Relaxed surfaces of Mo5As4 (I4/m)

Miller indices refer to the conventional cell with roughly a = 9.6 Å, c = 3.3 Å. A slab's termination, or an adsorbate's site, needn't be the most stable one. Unless it was free, the lattice is the bulk crystal's, which may come from another functional.

A (110) slab with H added as an adsorbate (As16HMo20), relaxed in RPBE with the first 18 atoms held:
37
Lattice="6.625 0 0 1.6563 6.8768 0 0 0 26.1703" pbc="T T F"
As 1.656 5.396 5.951
As 4.969 5.396 5.951
Mo 1.656 0.485 6.426
Mo 4.969 0.485 6.426
As 3.313 2.408 6.7
As 6.625 2.408 6.7
Mo 3.313 4.634 7.876
Mo 6.625 4.634 7.876
Mo 1.656 6.813 8.367
Mo 4.969 6.813 8.367
Mo 1.656 2.207 8.881
Mo 4.969 2.207 8.881
As 1.656 4.506 9.95
As 4.969 4.506 9.95
As 3.313 1.551 10.697
As 6.625 1.551 10.697
Mo 3.313 6.334 10.673
Mo 6.625 6.334 10.673
Mo 6.627 0.549 13
Mo 3.308 0.553 13.018
As 3.311 5.327 12.966
As 6.623 5.33 12.965
As 1.648 2.385 13.728
As 4.974 2.376 13.724
Mo 1.65 4.692 14.783
Mo 4.969 4.672 14.775
Mo 1.673 0.06 15.291
Mo 4.947 0.067 15.292
Mo 6.626 2.23 15.782
Mo 3.311 2.267 15.814
As 3.301 4.499 16.956
As 6.633 4.48 16.954
Mo 4.973 6.401 17.239
Mo 1.646 6.389 17.35
As 1.662 1.485 17.71
As 4.961 1.494 17.715
H 1.639 5.824 18.995

A (110) slab with H added as an adsorbate (As16HMo20), relaxed in RPBE with the first 18 atoms held:
37
Lattice="6.625 0 0 1.6563 6.8768 0 0 0 26.1703" pbc="T T F"
As 1.656 5.396 5.951
As 4.969 5.396 5.951
Mo 1.656 0.485 6.426
Mo 4.969 0.485 6.426
As 3.313 2.408 6.7
As 6.625 2.408 6.7
Mo 3.313 4.634 7.876
Mo 6.625 4.634 7.876
Mo 1.656 6.813 8.367
Mo 4.969 6.813 8.367
Mo 1.656 2.207 8.881
Mo 4.969 2.207 8.881
As 1.656 4.506 9.95
As 4.969 4.506 9.95
As 3.313 1.551 10.697
As 6.625 1.551 10.697
Mo 3.313 6.334 10.673
Mo 6.625 6.334 10.673
Mo 3.31 0.538 13
Mo 6.626 0.533 12.999
As 3.316 5.279 12.966
As 6.619 5.321 12.96
As 1.651 2.361 13.729
As 4.972 2.337 13.763
Mo 1.633 4.649 14.78
Mo 4.992 4.638 14.796
Mo 3.314 6.862 15.214
Mo 4.966 0.056 15.337
Mo 3.244 2.218 15.846
Mo 6.688 2.224 15.85
As 6.625 4.527 16.942
As 3.308 4.483 16.951
Mo 1.71 6.452 17.248
Mo 4.91 6.451 17.252
As 4.968 1.493 17.761
As 1.653 1.551 17.819
H 1.656 2.433 19.095
